Relaxed structures: Mg6ZnAl

One point defect at a time was put into Mg6ZnAl: Zn-on-Mg antisite (site 2 of 2); Mg-on-Zn antisite. The perfect cell has 72 atoms. Its lattice was held, and the atoms relaxed.

Mg6ZnAl (P3m1), relaxed in r2SCAN:
{"group": "P3m1", "cell": {"a": 6.162, "c": 4.9}, "sites": [["Al", "1b", "1/3", "2/3", 0.4997], ["Mg", "3d", 0.0056, 0.5028, 0.0001], ["Mg", "3d", 0.3243, 0.1622, 0.5], ["Zn", "1a", 0, 0, 0.0002]]}

Mg6ZnAl (P3m1), relaxed in PBEsol:
{"group": "P3m1", "cell": {"a": 6.14, "c": 4.926}, "sites": [["Al", "1c", "2/3", "1/3", 0.5008], ["Mg", "3d", 0.1624, 0.3248, 0.4999], ["Mg", "3d", 0.5028, 0.0055, 0.0001], ["Zn", "1a", 0, 0, 0.9992]]}

A neutral Zn-on-Mg antisite (site 2 of 2) in Mg6ZnAl (P3m1), 72-atom cell, relaxed in r2SCAN:
72
Lattice="9.2431 5.3365 -4.8996 0 -10.6731 -4.8996 -9.2431 5.3365 -4.8996" pbc="T T T"
Al 3.081 -1.802 -12.25
Mg 0.017 -1.722 -12.26
Mg -1.482 0.872 -12.253
Mg 1.547 0.865 -12.251
Al 0.001 3.557 -12.255
Al -3.082 -1.782 -12.243
Mg 3.167 -0.028 -9.868
Mg -0.03 -5.351 -9.776
Zn -9.233 -5.332 -9.794
Mg 4.587 -2.693 -9.786
Mg -1.533 -2.624 -9.815
Mg 1.576 -2.631 -9.802
Zn -6.16 -0.011 -9.794
Mg -3.083 -0.039 -9.801
Zn 0.02 0.004 -9.812
Zn 6.156 0.004 -9.792
Mg -1.514 2.682 -9.8
Mg 1.514 2.684 -9.8
Mg 0.001 5.306 -9.8
Mg -6.085 -5.365 -9.738
Mg -4.558 -2.72 -9.738
Mg 1.566 -4.473 -7.352
Zn -4.643 -4.435 -7.356
Mg -6.138 -1.773 -7.352
Al -3.061 -1.767 -7.351
Al 3.081 -1.776 -7.351
Mg -7.658 0.847 -7.354
Mg -4.662 0.847 -7.36
Mg 1.521 0.854 -7.373
Mg 4.664 0.865 -7.35
Mg -3.087 3.605 -7.352
Mg 3.102 3.592 -7.373
Al 6.16 3.556 -7.351
Mg -1.584 6.207 -7.352
Al -0.03 -7.098 -7.345
Mg 3.089 -7.074 -7.324
Mg -3.192 -6.972 -7.35
Mg 4.577 -4.478 -7.341
Mg -1.72 -4.423 -7.35
Mg 0.003 -1.733 -7.347
Mg 6.158 -1.734 -7.346
Mg -1.488 0.875 -7.339
Mg 7.662 0.871 -7.346
Al -6.16 3.56 -7.344
Al -0.004 3.56 -7.342
Mg -4.582 6.203 -7.346
Mg 1.579 6.188 -7.339
Mg 4.584 6.201 -7.347
Mg -4.554 -2.729 -4.968
Mg -1.544 -7.97 -4.921
Mg 1.497 -7.98 -4.901
Mg -0.032 -5.351 -4.921
Mg 1.575 -2.657 -4.895
Mg 4.595 -2.655 -4.898
Mg -1.536 -2.626 -4.886
Zn -6.156 -0.019 -4.912
Mg -3.095 -0.05 -4.902
Zn 0.007 0.01 -4.894
Mg 3.077 -0.026 -4.898
Zn 6.16 0.001 -4.899
Mg -4.656 2.64 -4.916
Mg -7.67 2.689 -4.902
Mg -1.543 2.701 -4.877
Mg 1.502 2.69 -4.898
Mg 4.642 2.685 -4.898
Mg 7.678 2.685 -4.898
Zn -3.088 5.34 -4.909
Zn 3.076 5.325 -4.894
Mg 6.17 5.301 -4.895
Mg -1.506 0.88 -2.452
Mg 0.005 -1.725 -2.441
Mg 1.509 0.862 -2.424

A neutral Zn-on-Mg antisite (site 2 of 2) in Mg6ZnAl (P3m1), 72-atom cell, relaxed in PBEsol:
72
Lattice="9.2099 5.3173 -4.9258 0 -10.6346 -4.9258 -9.2099 5.3173 -4.9258" pbc="T T T"
Al -3.069 -1.776 -12.306
Al 3.072 -1.786 -12.313
Mg 0.016 -1.718 -12.326
Mg -1.479 0.87 -12.319
Mg 1.545 0.865 -12.317
Al 0.001 3.544 -12.317
Zn -9.199 -5.311 -9.851
Mg -1.529 -2.617 -9.867
Mg 1.57 -2.622 -9.853
Zn -6.14 -0.013 -9.851
Mg -3.074 -0.039 -9.854
Zn 0.018 0.004 -9.867
Mg 3.152 -0.027 -9.918
Mg -1.507 2.67 -9.851
Mg 1.512 2.672 -9.851
Mg 0.004 5.288 -9.851
Mg -6.064 -5.344 -9.788
Mg -0.028 -5.331 -9.83
Mg -4.543 -2.711 -9.788
Mg 4.574 -2.678 -9.838
Zn 6.134 0.004 -9.847
Al -0.032 -7.071 -7.384
Mg 3.077 -7.051 -7.363
Mg -3.18 -6.947 -7.391
Mg 1.556 -4.456 -7.392
Mg 4.562 -4.46 -7.382
Zn -4.628 -4.418 -7.393
Mg -1.713 -4.407 -7.391
Mg -6.116 -1.77 -7.391
Al -3.057 -1.767 -7.387
Al 3.069 -1.77 -7.388
Mg 0.001 -1.731 -7.386
Mg 6.138 -1.73 -7.384
Mg -7.632 0.846 -7.393
Mg -4.644 0.845 -7.4
Mg -1.487 0.869 -7.38
Mg 1.516 0.853 -7.411
Mg 4.646 0.863 -7.391
Mg 7.637 0.867 -7.384
Al -6.136 3.546 -7.38
Al -0.002 3.546 -7.378
Al 6.137 3.544 -7.388
Mg -3.074 3.589 -7.394
Mg 3.089 3.579 -7.411
Mg -4.566 6.181 -7.383
Mg -1.576 6.185 -7.394
Mg 1.574 6.171 -7.38
Mg 4.57 6.182 -7.386
Mg -4.54 -2.717 -4.992
Mg 1.494 -7.953 -4.927
Mg -1.537 -7.943 -4.946
Mg -0.029 -5.332 -4.946
Mg -1.534 -2.622 -4.912
Mg 1.569 -2.648 -4.921
Mg 4.579 -2.646 -4.924
Zn -6.135 -0.017 -4.942
Mg -3.084 -0.048 -4.927
Zn 0.006 0.009 -4.924
Mg 3.067 -0.025 -4.923
Zn 6.137 0.002 -4.93
Mg -4.638 2.632 -4.941
Mg -7.644 2.682 -4.928
Mg -1.537 2.69 -4.905
Mg 1.498 2.68 -4.922
Mg 4.625 2.674 -4.923
Mg 7.651 2.675 -4.924
Zn -3.072 5.318 -4.94
Zn 3.065 5.308 -4.924
Mg 6.148 5.283 -4.921
Mg 0.004 -1.721 -2.456
Mg -1.503 0.881 -2.467
Mg 1.505 0.861 -2.437

A neutral Mg-on-Zn antisite in Mg6ZnAl (P3m1), 72-atom cell, relaxed in r2SCAN:
{"group": "R3m", "cell": {"a": 18.486, "c": 14.699}, "sites": [["Al", "9b", 0.2209, 0.1105, 0.1664], ["Al", "9b", 0.2211, 0.1105, 0.8337], ["Al", "9b", 0.2218, 0.1109, 0.5003], ["Mg", "3a", 0, 0, 0.9998], ["Mg", "9b", 0.0541, 0.1083, 0.5003], ["Mg", "9b", 0.055, 0.11, 0.1701], ["Mg", "9b", 0.0551, 0.1102, 0.8296], ["Mg", "9b", 0.1674, 0.3349, 0.6663], ["Mg", "9b", 0.1675, 0.335, 0.3338], ["Mg", "9b", 0.1681, 0.3362, 0.9999], ["Mg", "18c", 0.0528, 0.4409, 0.4992], ["Mg", "18c", 0.0532, 0.4412, 0.8342], ["Mg", "18c", 0.0535, 0.4414, 0.1667], ["Mg", "18c", 0.164, 0.4962, 0.6666], ["Mg", "18c", 0.167, 0.4981, 0.3325], ["Mg", "18c", 0.1673, 0.4986, 0.0009], ["Zn", "3a", 0, 0, 0.3351], ["Zn", "3a", 0, 0, 0.6648], ["Zn", "18c", 0.0001, 0.3331, 0.3332]]}

A neutral Mg-on-Zn antisite in Mg6ZnAl (P3m1), 72-atom cell, relaxed in PBEsol:
{"group": "R3m", "cell": {"a": 18.42, "c": 14.777}, "sites": [["Al", "9b", 0.2211, 0.1105, 0.8332], ["Al", "9b", 0.2213, 0.1106, 0.5005], ["Al", "9b", 0.2218, 0.1109, 0.1672], ["Mg", "3a", 0, 0, 0.6663], ["Mg", "9b", 0.0542, 0.1084, 0.1669], ["Mg", "9b", 0.055, 0.11, 0.8367], ["Mg", "9b", 0.0551, 0.1102, 0.4963], ["Mg", "9b", 0.1673, 0.3346, 0.333], ["Mg", "9b", 0.1675, 0.335, 0.0006], ["Mg", "9b", 0.1681, 0.3361, 0.6665], ["Mg", "18c", 0.053, 0.4411, 0.1657], ["Mg", "18c", 0.0532, 0.4414, 0.5009], ["Mg", "18c", 0.0537, 0.4416, 0.8333], ["Mg", "18c", 0.1638, 0.496, 0.3333], ["Mg", "18c", 0.1671, 0.4982, 0.9992], ["Mg", "18c", 0.1673, 0.4987, 0.6676], ["Zn", "3a", 0, 0, 0.0016], ["Zn", "3a", 0, 0, 0.3312], ["Zn", "18c", 0.0002, 0.3331, 0.9996]]}
